Relaxed structures from a DFT study of one Fe atom on free-standing monolayer 1H-TaS2 with one S vacancy in the upper face

They can include metastable forms and reference structures, such as a clean host or a free molecule. Learned potentials proposed many of the starting structures, and made any amorphous part.

A slab (FeS31Ta16, net moment 1 μB), relaxed in rev-vdW-DF2:
48
Lattice="13.3021 0 0 -6.6511 11.52 0 0 0 17" pbc="T T F"
S 13.26 0.007 6.835
S 1.625 2.951 6.82
S 4.894 8.614 6.821
S 9.958 0.004 6.873
S 4.979 2.877 6.915
S 11.613 2.869 6.873
S 6.635 5.745 6.916
S -0.035 5.769 6.897
S 3.288 5.765 6.927
S -4.966 8.621 6.859
S -1.687 8.638 6.921
S 1.623 8.641 6.896
S -3.311 11.485 6.859
S 6.632 0.011 6.966
S 8.294 2.874 6.952
S 9.944 5.746 6.966
Ta 1.675 0.99 8.282
Ta 6.617 9.549 8.283
Ta 11.596 0.967 8.41
Ta -0.036 3.837 8.441
Ta 3.295 9.607 8.442
Ta 8.352 0.948 8.508
Ta 4.944 0.98 8.485
Ta 3.295 3.816 8.455
Ta 6.635 3.832 8.501
Ta 9.991 3.786 8.508
Ta -1.655 6.725 8.496
Ta 4.979 6.735 8.455
Ta 8.26 6.725 8.486
Ta 1.585 6.751 8.481
Ta -3.336 9.589 8.464
Ta -0.013 9.566 8.496
S 6.618 0.009 10.034
S -1.618 2.803 10.038
S 1.601 2.817 9.971
S 3.298 5.759 10.005
S 6.612 5.766 10.049
S 9.939 5.758 10.033
S 4.998 8.701 9.973
S 3.4 11.495 10.039
S 3.225 0.002 10.059
S 4.949 2.886 10.05
S 8.293 2.875 10.063
S -0.019 5.725 10.055
S 1.669 8.649 10.057
S -1.716 8.655 10.057
S 8.249 8.701 10.06
Fe -5.701 10.955 10.18

A slab (FeS31Ta16), relaxed in rev-vdW-DF2:
48
Lattice="13.3021 0 0 -6.6511 11.52 0 0 0 17" pbc="T T F"
S 3.269 11.448 6.82
S -3.273 11.454 6.822
S 6.642 11.493 6.819
S -1.657 2.91 6.856
S 1.652 2.909 6.864
S 4.987 2.879 6.92
S 8.298 2.879 6.935
S 0.003 5.742 6.914
S -1.665 8.599 6.917
S 1.662 8.593 6.899
S 5 8.622 6.896
S 8.285 8.624 6.89
S -0.007 11.484 6.936
S 3.336 5.737 6.962
S 9.952 5.741 6.972
S 6.642 5.757 6.957
Ta 1.698 0.948 8.284
Ta 11.585 0.955 8.286
Ta -3.345 9.572 8.443
Ta 3.324 9.571 8.449
Ta 6.645 9.602 8.426
Ta 4.962 0.946 8.457
Ta 8.352 0.933 8.459
Ta -0.008 3.838 8.466
Ta 3.327 3.798 8.493
Ta 6.632 3.835 8.51
Ta 9.988 3.781 8.494
Ta -1.629 6.686 8.5
Ta 1.64 6.704 8.501
Ta 4.989 6.74 8.521
Ta 8.286 6.743 8.518
Ta 0.025 9.512 8.483
S 8.307 2.847 10.044
S 9.964 5.729 10.042
S -1.694 8.636 10.039
S -5.027 8.714 10.04
S 5.016 8.713 10.041
S -3.401 11.5 9.973
S -0.007 11.497 10.003
S 3.4 11.495 9.984
S 1.617 2.783 10.06
S 4.979 2.844 10.057
S 11.679 2.788 10.068
S 0.002 5.706 10.073
S 3.321 5.724 10.055
S 6.643 5.752 10.079
S 1.687 8.63 10.065
Fe -0.008 1.075 10.181

A slab (FeS31Ta16, net moment 1 μB), relaxed in rev-vdW-DF2:
48
Lattice="13.3021 0 0 -6.6511 11.52 0 0 0 17" pbc="T T F"
S 3.47 0.057 6.838
S 8.323 8.462 6.838
Fe -5.141 10.632 6.752
S 9.918 -0.001 7.041
S 1.657 2.94 6.983
S 5.005 2.908 7.045
S 8.28 2.883 7.033
S 11.597 2.907 7.041
S -0.02 5.739 7.046
S 6.621 5.707 7.045
S -1.652 8.617 6.982
S 1.657 8.643 7.046
S 4.92 8.591 6.983
S 6.666 0.009 7.066
S 9.962 5.718 7.066
S 3.312 5.752 7.093
S 13.207 0.039 7.876
Ta 1.967 1.088 8.518
Ta 6.679 9.249 8.518
Ta -3.286 9.561 8.504
Ta 4.997 0.997 8.607
Ta 8.296 1.021 8.637
Ta -0.013 3.836 8.605
Ta 3.343 3.795 8.626
Ta 6.654 3.822 8.635
Ta 9.901 3.8 8.637
Ta -1.687 6.737 8.6
Ta 1.617 6.73 8.613
Ta 5.022 6.703 8.626
Ta 8.271 6.669 8.607
Ta -0.041 9.588 8.6
Ta 3.309 9.589 8.605
Ta 11.312 1.133 8.684
S -4.962 8.642 10.128
S -3.328 11.472 10.128
S 1.602 2.842 10.173
S -1.662 2.922 10.248
S 4.984 2.871 10.204
S 8.278 2.884 10.24
S -0.029 5.745 10.168
S 6.643 5.744 10.204
S 3.303 5.757 10.161
S 9.961 5.757 10.165
S 1.648 8.649 10.168
S -1.708 8.65 10.153
S 4.977 8.687 10.172
S -0.019 11.511 10.165
S 3.276 11.474 10.248

A slab (FeS31Ta16, net moment 1 μB), relaxed in rev-vdW-DF2:
48
Lattice="13.3021 0 0 -6.6511 11.52 0 0 0 17" pbc="T T F"
S 13.297 0.004 6.821
S -1.652 2.951 6.823
S -4.927 8.613 6.826
S 3.303 0.017 6.897
S 1.661 2.862 6.903
S 8.284 2.88 6.94
S 6.629 5.746 6.927
S -3.32 5.769 6.941
S 0.018 5.769 6.905
S -1.651 8.649 6.921
S 1.657 8.632 6.918
S 4.934 8.619 6.867
S 3.278 11.484 6.858
S 6.633 0.016 6.976
S 4.964 2.873 6.963
S 3.328 5.746 6.97
Ta 11.592 0.995 8.287
Ta 6.658 9.557 8.288
Ta 1.631 0.943 8.431
Ta -3.334 9.614 8.448
Ta 4.934 0.954 8.525
Ta 8.347 0.965 8.498
Ta 0 3.841 8.453
Ta 3.289 3.812 8.527
Ta 6.624 3.843 8.516
Ta 9.996 3.807 8.463
Ta -1.597 6.733 8.488
Ta 1.642 6.738 8.507
Ta 5.004 6.727 8.499
Ta 8.291 6.737 8.462
Ta 0.023 9.572 8.505
Ta 3.304 9.593 8.469
S 6.652 0.011 10.049
S 1.59 2.803 10.044
S 11.675 2.812 9.986
S 8.318 2.887 10.049
S 9.971 5.762 10.007
S -1.697 8.655 10.046
S 8.271 8.701 9.979
S -3.432 11.501 10.046
S 4.969 2.874 10.086
S -0.001 5.728 10.068
S 3.332 5.766 10.058
S 6.655 5.771 10.062
S 1.689 8.652 10.078
S 5.027 8.717 10.065
S 3.407 11.516 10.071
Fe 5.705 10.981 10.179

A slab (FeS31Ta16), relaxed in rev-vdW-DF2:
48
Lattice="13.3021 0 0 -6.6511 11.52 0 0 0 17" pbc="T T F"
S -1.617 3.004 6.814
S -4.858 8.626 6.812
S 4.859 8.559 6.787
S 3.19 11.455 6.795
S 8.266 2.893 6.91
S 6.636 5.718 6.916
S -3.304 5.772 6.936
S 1.646 8.633 6.94
S -1.651 8.663 6.949
S 3.334 0.025 7.005
S 6.613 0.017 6.996
S 1.683 2.88 7.002
S 4.988 2.884 6.977
S 3.315 5.722 6.996
S 0.023 5.759 6.952
S 0.041 0.027 7.918
Ta 11.257 1.136 8.245
Ta 6.608 9.187 8.234
Ta 8.298 1.019 8.494
Ta 6.653 3.839 8.525
Ta 9.935 3.833 8.462
Ta 0.005 3.87 8.517
Ta -1.625 6.746 8.502
Ta 1.661 6.74 8.532
Ta 5.027 6.685 8.495
Ta 8.288 6.696 8.462
Ta -3.291 9.586 8.519
Ta 0.014 9.593 8.532
Ta 3.286 9.578 8.481
Ta 4.989 1.016 8.582
Ta 3.373 3.816 8.581
Ta 1.982 1.144 8.704
Fe 5.57 10.896 9.865
S 11.646 2.836 10.008
S -3.322 5.761 10.02
S 8.273 8.675 10.003
S 6.69 0.004 10.084
S 5.033 2.91 10.149
S 8.328 2.896 10.079
S -0.004 5.757 10.089
S 3.344 5.792 10.085
S 6.668 5.771 10.075
S -1.666 8.639 10.092
S 1.696 8.661 10.09
S 4.996 8.697 10.096
S 3.377 11.502 10.099
S 1.622 2.956 10.213
S -3.283 11.45 10.213

A slab (FeS31Ta16, net moment 2 μB), relaxed in rev-vdW-DF2:
48
Lattice="13.3021 0 0 -6.6511 11.52 0 0 0 17" pbc="T T F"
S -1.647 3.031 6.803
S -4.847 8.582 6.8
S 5.019 2.902 6.938
S 8.295 2.86 6.931
S 1.703 2.972 6.856
S -0.038 5.758 6.918
S 6.625 5.758 6.924
S 9.969 5.757 6.934
S 1.467 8.529 6.879
S -1.685 8.612 6.921
S -3.225 11.514 6.851
S 6.695 0.008 6.964
S 3.35 5.802 6.963
S 4.933 8.739 6.968
S 3.389 11.424 6.97
S 0.024 0.012 7.657
Ta 1.961 1.131 8.384
Ta 5.008 0.998 8.505
Ta 8.374 0.968 8.522
Ta 11.43 1.394 8.466
Ta 0.041 3.879 8.483
Ta 3.365 3.852 8.505
Ta 6.664 3.863 8.511
Ta 9.895 3.856 8.498
Ta 1.607 6.602 8.527
Ta 8.287 6.64 8.498
Ta -1.684 6.709 8.513
Ta 5.02 6.769 8.523
Ta 6.921 9.195 8.462
Ta 2.876 9.343 8.549
Ta -3.277 9.625 8.483
Ta -0.126 9.618 8.527
Fe 4.871 10.491 8.482
S 4.991 8.814 10.044
S 3.478 11.437 10.042
S 3.321 0.007 10.06
S 6.675 0.019 10.077
S 1.661 2.875 10.054
S 5.003 2.892 10.077
S 8.306 2.869 10.089
S -0.05 5.72 10.102
S 3.35 5.779 10.078
S 6.638 5.763 10.095
S 9.96 5.752 10.075
S -1.725 8.62 10.098
S -1.639 2.976 10.167
S 1.45 8.52 10.2
S -4.895 8.615 10.167

A slab (FeS31Ta16, net moment 2 μB), relaxed in rev-vdW-DF2:
48
Lattice="13.3021 0 0 -6.6511 11.52 0 0 0 17" pbc="T T F"
S -1.639 2.975 6.832
S 1.451 8.521 6.801
S -4.896 8.615 6.832
S 3.321 0.007 6.939
S 6.675 0.019 6.924
S 1.661 2.876 6.945
S 5.003 2.892 6.924
S 8.306 2.868 6.912
S -0.05 5.721 6.898
S 3.35 5.78 6.922
S 6.639 5.763 6.905
S 9.96 5.752 6.925
S -1.725 8.619 6.902
S 4.99 8.814 6.956
S 3.478 11.437 6.958
Ta 5.008 0.997 8.495
Ta 8.374 0.967 8.477
Ta 11.432 1.393 8.533
Ta 0.041 3.88 8.517
Ta 3.364 3.853 8.494
Ta 6.663 3.864 8.489
Ta 9.896 3.856 8.501
Ta 1.607 6.602 8.474
Ta 8.289 6.641 8.502
Ta -1.683 6.709 8.487
Ta 5.021 6.768 8.476
Ta 6.921 9.196 8.536
Ta 2.876 9.344 8.451
Ta -3.276 9.625 8.517
Ta -0.126 9.617 8.474
Fe 4.872 10.491 8.517
Ta 1.958 1.13 8.614
S 0.023 0.011 9.345
S 6.694 0.008 10.036
S 3.351 5.803 10.037
S 4.934 8.74 10.032
S 3.39 11.425 10.03
S 5.018 2.901 10.061
S 8.296 2.86 10.068
S 1.703 2.971 10.142
S -0.038 5.758 10.083
S 6.626 5.758 10.075
S 9.97 5.757 10.067
S 1.467 8.53 10.121
S -1.686 8.612 10.079
S -3.228 11.514 10.148
S -1.646 3.031 10.196
S -4.847 8.583 10.199

A slab (FeS31Ta16), relaxed in rev-vdW-DF2:
48
Lattice="13.3021 0 0 -6.6511 11.52 0 0 0 17" pbc="T T F"
S 1.621 2.956 6.786
S -3.285 11.449 6.786
S 6.688 0.004 6.916
S 5.031 2.909 6.852
S 8.326 2.895 6.922
S -0.006 5.757 6.911
S 3.344 5.792 6.916
S 6.666 5.769 6.927
S -1.668 8.638 6.908
S 1.694 8.66 6.911
S 4.994 8.696 6.906
S 3.375 11.501 6.903
S 11.643 2.836 6.992
S -3.324 5.76 6.98
S 8.271 8.672 6.996
Fe 5.567 10.894 7.135
Ta 1.979 1.143 8.293
Ta 4.988 1.014 8.419
Ta 3.37 3.816 8.42
Ta 8.296 1.018 8.507
Ta 6.652 3.838 8.476
Ta 9.932 3.833 8.539
Ta 0.002 3.869 8.483
Ta -1.628 6.745 8.498
Ta 1.66 6.739 8.468
Ta 5.026 6.684 8.507
Ta 8.287 6.695 8.539
Ta -3.294 9.584 8.481
Ta 0.013 9.593 8.468
Ta 3.284 9.578 8.52
Ta 11.255 1.136 8.756
Ta 6.608 9.185 8.767
S 0.037 0.026 9.079
S 3.331 0.024 9.994
S 6.611 0.015 10.004
S 1.68 2.878 9.996
S 4.986 2.882 10.023
S 3.313 5.721 10.005
S 0.021 5.758 10.048
S 8.265 2.893 10.091
S 6.634 5.717 10.086
S -3.306 5.771 10.065
S 1.644 8.632 10.06
S -1.653 8.663 10.05
S -1.619 3.003 10.187
S -4.86 8.625 10.189
S 4.858 8.559 10.214
S 3.189 11.455 10.206

A slab (FeS31Ta16, net moment 1 μB), relaxed in rev-vdW-DF2:
48
Lattice="13.3021 0 0 -6.6511 11.52 0 0 0 17" pbc="T T F"
Fe 5.14 10.656 6.745
S 9.816 0.055 6.846
S 4.951 8.481 6.838
S 3.367 0.009 7.046
S -1.677 2.942 6.984
S 1.687 2.913 7.043
S 5.002 2.891 7.038
S 8.284 2.916 7.048
S 0.001 5.744 7.046
S -4.941 8.605 6.982
S 1.636 8.626 6.985
S -1.674 8.651 7.045
S 6.622 0.014 7.07
S 3.32 5.731 7.072
S 6.664 5.719 7.053
S 9.974 5.758 7.093
S 0.084 0.054 7.885
Ta 11.321 1.097 8.527
Ta 6.606 9.261 8.517
Ta 3.274 9.574 8.504
Ta 4.992 1.023 8.64
Ta 8.287 1.01 8.61
Ta -0.004 3.844 8.607
Ta 3.379 3.811 8.64
Ta 6.63 3.826 8.636
Ta 9.95 3.808 8.628
Ta -1.632 6.741 8.614
Ta 1.659 6.746 8.604
Ta 5.017 6.681 8.611
Ta 8.274 6.721 8.627
Ta -3.316 9.59 8.609
Ta 0.024 9.586 8.604
Ta 1.981 1.141 8.695
S 4.945 8.655 10.132
S 3.309 11.48 10.132
S -1.619 2.85 10.178
S 5.006 2.894 10.239
S 8.304 2.881 10.205
S 0.008 5.75 10.173
S -3.32 5.764 10.163
S 3.324 5.77 10.166
S 6.644 5.755 10.201
S -4.997 8.7 10.174
S -1.664 8.654 10.175
S 1.696 8.66 10.156
S 0.006 11.516 10.167
S 1.643 2.933 10.255
S -3.29 11.48 10.256

A slab (FeS31Ta16), relaxed in rev-vdW-DF2:
48
Lattice="13.3021 0 0 -6.6511 11.52 0 0 0 17" pbc="T T F"
S 13.296 0.004 6.871
S -1.659 2.921 6.907
S 1.656 2.93 6.904
S -4.951 8.623 6.9
S 4.941 8.621 6.903
S -3.292 11.497 6.901
S 3.292 11.497 6.907
S 6.648 0.005 7.016
S 4.994 2.887 6.977
S 8.298 2.889 6.991
S 0 5.778 6.955
S 3.323 5.762 7.006
S 6.648 5.751 6.977
S 9.971 5.761 7.016
S -1.651 8.634 6.964
S 1.647 8.631 6.955
Ta 1.689 0.982 8.38
Ta 11.608 0.978 8.397
Ta 6.645 9.565 8.377
Ta 4.947 0.978 8.539
Ta 8.357 0.965 8.544
Ta -0.005 3.846 8.496
Ta 3.32 3.811 8.539
Ta 9.993 3.8 8.544
Ta -1.624 6.73 8.547
Ta 1.63 6.739 8.546
Ta 5.011 6.74 8.538
Ta 8.278 6.748 8.539
Ta -3.328 9.602 8.491
Ta 0.012 9.562 8.547
Ta 3.318 9.601 8.495
Ta 6.638 3.848 8.56
S 6.644 0.009 10.079
S -1.609 2.818 10.066
S 1.61 2.819 10.055
S 4.975 2.878 10.119
S 8.313 2.881 10.112
S 0 5.732 10.113
S 3.326 5.76 10.083
S 6.647 5.773 10.119
S 9.965 5.762 10.079
S -5.024 8.722 10.056
S -1.696 8.66 10.101
S 1.688 8.654 10.113
S 5.015 8.717 10.055
Fe -6.63 11.505 10.129
S -3.414 11.51 10.057
S 3.407 11.504 10.067

A slab (FeS31Ta16), relaxed in rev-vdW-DF2:
48
Lattice="13.3021 0 0 -6.6511 11.52 0 0 0 17" pbc="T T F"
S 1.59 3.015 6.813
S -4.881 8.565 6.784
S 4.834 8.634 6.812
S -3.209 11.465 6.785
S 5.016 2.902 6.914
S 6.644 5.724 6.914
S 3.284 5.783 6.937
S -1.664 8.641 6.932
S 6.675 0.026 6.995
S 9.944 0.036 7.013
S 8.291 2.893 6.969
S 11.591 2.889 7.013
S 9.966 5.725 6.994
S -0.047 5.769 6.953
S 1.631 8.676 6.953
S 13.237 0.037 7.926
Ta 2.025 1.139 8.233
Ta 6.677 9.195 8.23
Ta 4.982 1.02 8.495
Ta 3.346 3.837 8.462
Ta 6.634 3.849 8.527
Ta -0.022 3.88 8.52
Ta 5.001 6.703 8.462
Ta 8.258 6.694 8.494
Ta -1.689 6.755 8.53
Ta 1.604 6.753 8.502
Ta -3.299 9.584 8.476
Ta -0.044 9.605 8.531
Ta 3.279 9.599 8.52
Ta 8.284 1.036 8.584
Ta 9.895 3.827 8.584
Ta 11.297 1.157 8.716
Fe -5.589 10.904 9.858
S 1.635 2.841 10.004
S 3.302 5.773 10.018
S 5.008 8.684 10.003
S 6.595 0.014 10.087
S 4.953 2.904 10.076
S -0.021 5.77 10.088
S 6.612 5.778 10.076
S 9.936 5.801 10.086
S -5.019 8.705 10.091
S -1.717 8.671 10.092
S 1.644 8.652 10.088
S -3.399 11.512 10.092
S 8.244 2.92 10.161
S -1.649 2.972 10.216
S 3.253 11.461 10.216

A slab (S31Ta16), relaxed in rev-vdW-DF2:
47
Lattice="13.3021 0 0 -6.6511 11.52 0 0 0 17" pbc="T T F"
S 1.661 2.921 6.893
S 4.994 2.889 6.927
S 8.272 2.888 6.925
S 11.611 2.919 6.901
S -0.013 5.74 6.949
S 6.633 5.726 6.926
S -1.683 8.635 6.947
S 1.659 8.637 6.949
S 4.939 8.597 6.893
S 8.335 8.597 6.895
S -3.292 11.499 6.895
S 3.264 11.501 6.901
S 9.96 5.749 6.989
S 3.312 5.752 6.99
S -0.013 11.515 6.989
S 6.636 11.513 7.622
Ta 4.958 1.008 8.516
Ta 8.32 1.014 8.517
Ta 1.913 1.1 8.463
Ta 11.364 1.103 8.476
Ta -0.009 3.823 8.502
Ta 3.349 3.787 8.519
Ta 6.635 3.833 8.514
Ta 9.918 3.783 8.517
Ta -1.651 6.724 8.521
Ta 1.625 6.726 8.523
Ta 5.033 6.702 8.519
Ta 8.243 6.697 8.516
Ta 6.641 9.289 8.463
Ta -3.334 9.589 8.501
Ta -0.011 9.564 8.521
Ta 3.322 9.592 8.502
S 9.959 5.75 10.049
S -0.014 11.516 10.049
S -1.657 2.878 10.096
S 1.627 2.87 10.095
S 4.99 2.884 10.106
S 8.277 2.885 10.107
S -0.014 5.727 10.085
S 6.634 5.731 10.106
S 3.313 5.751 10.053
S -1.693 8.641 10.085
S 1.67 8.644 10.085
S -4.99 8.65 10.09
S 4.965 8.652 10.095
S -3.35 11.492 10.09
S 3.316 11.492 10.096
